Relaxed structures from a DFT study of these cases:
- atomic O on the Al(111) surface; 2.0 O atoms/nm²
- subsurface interstitial O under the Al(111) surface; 2.0 O atoms/nm²
- inward diffusion of O at the Al(111) surface; 2.0 O atoms/nm²
- outward diffusion of O at the Al(111) surface; 2.0 O atoms/nm²
- the transition state for diffusion of O into the Al(111) surface; 2.0 O atoms/nm²

They can include metastable forms, forms that only their symmetry keeps from distorting, and reference structures, such as a clean host or a free molecule. Many lattices were held, and may come from another functional. Learned potentials proposed many of the starting structures, and made any amorphous part.

A slab (42 Al and 1 O atoms), relaxed in rev-vdW-DF2 with the first 14 atoms held:
43
Lattice="7.553 0 0 -3.7765 6.5411 0 0 0 25.2" pbc="T T F"
Al 4.316 0.623 5.5
Al -0.54 1.557 5.5
Al 2.158 2.492 5.5
Al 4.856 3.426 5.5
Al 0 4.361 5.5
Al 2.697 5.295 5.5
Al -2.158 6.23 5.5
Al 5.935 0.311 7.831
Al 1.079 1.246 7.831
Al 3.776 2.18 7.831
Al -1.079 3.115 7.831
Al 1.618 4.049 7.831
Al 4.316 4.984 7.831
Al -0.54 5.918 7.831
Al 0 0.005 10.133
Al 0.541 2.805 10.137
Al 3.233 3.735 10.136
Al -1.614 4.669 10.136
Al 2.694 0.932 10.152
Al 5.396 1.875 10.153
Al 1.082 5.604 10.151
Al 4.317 0.622 12.532
Al -0.545 1.557 12.542
Al 2.165 2.489 12.543
Al 4.85 3.422 12.547
Al 0.005 4.369 12.543
Al 2.701 5.306 12.546
Al -2.149 6.226 12.545
Al 4.321 4.988 14.843
Al 5.925 0.322 14.89
Al 1.093 1.248 14.865
Al 3.78 2.168 14.889
Al -1.084 3.108 14.866
Al 1.617 4.061 14.866
Al -0.521 5.929 14.889
Al 0.053 0 17.211
Al 3.225 3.783 17.211
Al -1.635 4.638 17.211
Al 2.656 0.967 17.276
Al 5.454 1.901 17.277
Al 0.548 2.806 17.295
Al 1.085 5.553 17.276
O 4.324 0.627 18.019

A slab (42 Al and 1 O atoms), relaxed in rev-vdW-DF2 with the first 14 atoms held:
43
Lattice="7.553 0 0 -3.7765 6.5411 0 0 0 25.2" pbc="T T F"
Al 4.316 0.623 5.5
Al -0.54 1.557 5.5
Al 2.158 2.492 5.5
Al 4.856 3.426 5.5
Al 0 4.361 5.5
Al 2.697 5.295 5.5
Al -2.158 6.23 5.5
Al 5.935 0.311 7.831
Al 1.079 1.246 7.831
Al 3.776 2.18 7.831
Al -1.079 3.115 7.831
Al 1.618 4.049 7.831
Al 4.316 4.984 7.831
Al -0.54 5.918 7.831
Al 0.006 0.004 10.135
Al 2.698 0.934 10.136
Al 5.394 1.872 10.137
Al 0.541 2.805 10.137
Al 3.233 3.741 10.137
Al -1.618 4.667 10.138
Al 1.081 5.607 10.136
Al 4.315 0.623 12.487
Al -0.551 1.549 12.545
Al 2.172 2.491 12.545
Al 4.845 3.424 12.5
Al -0.002 4.376 12.546
Al 2.703 5.309 12.499
Al -2.151 6.222 12.5
Al 1.124 1.153 14.848
Al -1.186 3.133 14.849
Al 1.682 4.145 14.849
Al 5.928 0.35 14.869
Al 3.754 2.167 14.868
Al 4.316 4.991 14.901
Al -0.509 5.915 14.87
O 0.54 2.81 15.583
Al 7.541 0.007 17.306
Al 2.703 0.913 17.288
Al 5.364 1.884 17.29
Al 3.24 3.738 17.308
Al -1.618 4.687 17.308
Al 1.096 5.636 17.289
Al 0.538 2.812 17.519

A slab (42 Al and 1 O atoms), relaxed in rev-vdW-DF2 with the first 14 atoms held:
43
Lattice="7.553 0 0 -3.7765 6.5411 0 0 0 25.2" pbc="T T F"
Al 4.316 0.623 5.5
Al -0.54 1.557 5.5
Al 2.158 2.492 5.5
Al 4.856 3.426 5.5
Al 0 4.361 5.5
Al 2.697 5.295 5.5
Al -2.158 6.23 5.5
Al 5.935 0.311 7.831
Al 1.079 1.246 7.831
Al 3.776 2.18 7.831
Al -1.079 3.115 7.831
Al 1.618 4.049 7.831
Al 4.316 4.984 7.831
Al -0.54 5.918 7.831
Al 0.008 0.008 10.101
Al 2.698 0.935 10.134
Al 5.387 1.882 10.125
Al 0.535 2.794 10.124
Al 3.236 3.728 10.104
Al -1.607 4.674 10.125
Al 1.067 5.613 10.105
Al 2.694 5.3 12.384
Al 4.308 0.656 12.532
Al -0.546 1.562 12.515
Al 2.131 2.48 12.531
Al 4.856 3.432 12.516
Al -0.003 4.361 12.515
Al -2.137 6.222 12.531
O 2.692 5.301 14.285
Al 5.89 0.437 14.947
Al 1.075 1.217 14.905
Al 3.741 2.203 14.906
Al -1.085 3.12 14.914
Al 1.529 3.962 14.944
Al 4.433 4.963 14.948
Al -0.516 5.942 14.904
Al 7.54 0.009 17.339
Al 2.692 0.942 17.319
Al 3.229 3.751 17.342
Al 1.074 5.612 17.342
Al 5.388 1.858 17.364
Al 0.551 2.823 17.361
Al -1.645 4.69 17.362

A slab (42 Al and 1 O atoms), relaxed in rev-vdW-DF2 with the first 14 atoms held:
43
Lattice="7.553 0 0 -3.7765 6.5411 0 0 0 25.2" pbc="T T F"
Al 4.316 0.623 5.5
Al -0.54 1.557 5.5
Al 2.158 2.492 5.5
Al 4.856 3.426 5.5
Al 0 4.361 5.5
Al 2.697 5.295 5.5
Al -2.158 6.23 5.5
Al 5.935 0.311 7.831
Al 1.079 1.246 7.831
Al 3.776 2.18 7.831
Al -1.079 3.115 7.831
Al 1.618 4.049 7.831
Al 4.316 4.984 7.831
Al -0.54 5.918 7.831
Al 2.698 0.933 10.102
Al 5.377 1.855 10.136
Al 0.562 2.795 10.136
Al 3.226 3.745 10.097
Al -1.622 4.693 10.136
Al 1.091 5.613 10.096
Al 3.776 6.528 10.096
Al 4.312 0.661 12.507
Al -0.489 1.427 12.466
Al 2.128 2.466 12.507
Al 4.725 3.445 12.467
Al 0.089 4.467 12.467
Al 2.701 5.292 12.531
Al -2.122 6.212 12.507
O -1.074 3.112 13.099
Al 5.944 0.303 14.877
Al 1.084 1.205 14.87
Al 3.754 2.194 14.87
Al 1.627 4.044 14.879
Al 4.321 4.979 14.878
Al -0.499 5.93 14.87
Al -1.074 3.111 14.998
Al 2.704 0.928 17.312
Al 5.385 1.856 17.308
Al 0.56 2.784 17.308
Al 3.221 3.734 17.299
Al -1.608 4.685 17.31
Al 1.096 5.62 17.302
Al -3.76 6.513 17.302

A slab (42 Al and 1 O atoms), relaxed in rev-vdW-DF2 with the first 14 atoms held:
43
Lattice="7.553 0 0 -3.7765 6.5411 0 0 0 25.2" pbc="T T F"
Al 4.316 0.623 5.5
Al -0.54 1.557 5.5
Al 2.158 2.492 5.5
Al 4.856 3.426 5.5
Al 0 4.361 5.5
Al 2.697 5.295 5.5
Al -2.158 6.23 5.5
Al 5.935 0.311 7.831
Al 1.079 1.246 7.831
Al 3.776 2.18 7.831
Al -1.079 3.115 7.831
Al 1.618 4.049 7.831
Al 4.316 4.984 7.831
Al -0.54 5.918 7.831
Al 7.548 0.002 10.133
Al 2.697 0.928 10.137
Al 5.394 1.868 10.136
Al 0.543 2.804 10.135
Al 3.234 3.734 10.137
Al -1.622 4.672 10.135
Al 1.078 5.605 10.136
Al 4.309 0.636 12.545
Al -0.539 1.567 12.503
Al 2.162 2.485 12.496
Al 4.857 3.429 12.492
Al -0.013 4.345 12.549
Al -2.175 6.227 12.496
Al 2.708 5.289 12.55
Al -0.66 5.91 14.847
Al 5.991 0.395 14.853
Al 1.088 1.231 14.91
Al 3.794 2.161 14.87
Al -1.091 3.133 14.88
Al 1.648 3.945 14.855
Al 4.282 4.949 14.874
O 1.064 5.606 15.589
Al 2.69 0.941 17.319
Al 5.401 1.884 17.295
Al 0.517 2.796 17.318
Al 3.231 3.705 17.297
Al -1.66 4.672 17.295
Al 3.768 6.528 17.309
Al 1.066 5.599 17.523

A slab (42 Al and 1 O atoms), relaxed in rev-vdW-DF2 with the first 14 atoms held:
43
Lattice="7.553 0 0 -3.7765 6.5411 0 0 0 25.2" pbc="T T F"
Al 4.316 0.623 5.5
Al -0.54 1.557 5.5
Al 2.158 2.492 5.5
Al 4.856 3.426 5.5
Al 0 4.361 5.5
Al 2.697 5.295 5.5
Al -2.158 6.23 5.5
Al 5.935 0.311 7.831
Al 1.079 1.246 7.831
Al 3.776 2.18 7.831
Al -1.079 3.115 7.831
Al 1.618 4.049 7.831
Al 4.316 4.984 7.831
Al -0.54 5.918 7.831
Al 5.394 1.88 10.134
Al 0.549 2.799 10.134
Al 3.234 3.737 10.143
Al 3.767 6.535 10.131
Al 2.7 0.942 10.154
Al -1.628 4.668 10.154
Al 1.081 5.602 10.154
Al 4.326 0.645 12.504
Al 0.011 4.338 12.505
Al 2.685 5.286 12.548
Al -2.185 6.232 12.503
Al -0.541 1.556 12.555
Al 2.172 2.487 12.552
Al 4.854 3.442 12.55
Al -0.541 5.922 14.774
Al 5.916 0.302 14.881
Al 1.094 1.237 14.882
Al 3.79 2.172 14.897
Al -1.082 3.139 14.883
Al 1.599 4.042 14.899
Al 4.317 5.006 14.896
Al 7.467 0.005 17.258
Al 2.726 1.013 17.252
Al 5.44 1.936 17.258
Al 0.575 2.725 17.257
Al -1.711 4.653 17.254
Al 1.136 5.537 17.257
Al 3.233 3.734 17.366
O -0.542 5.913 17.961
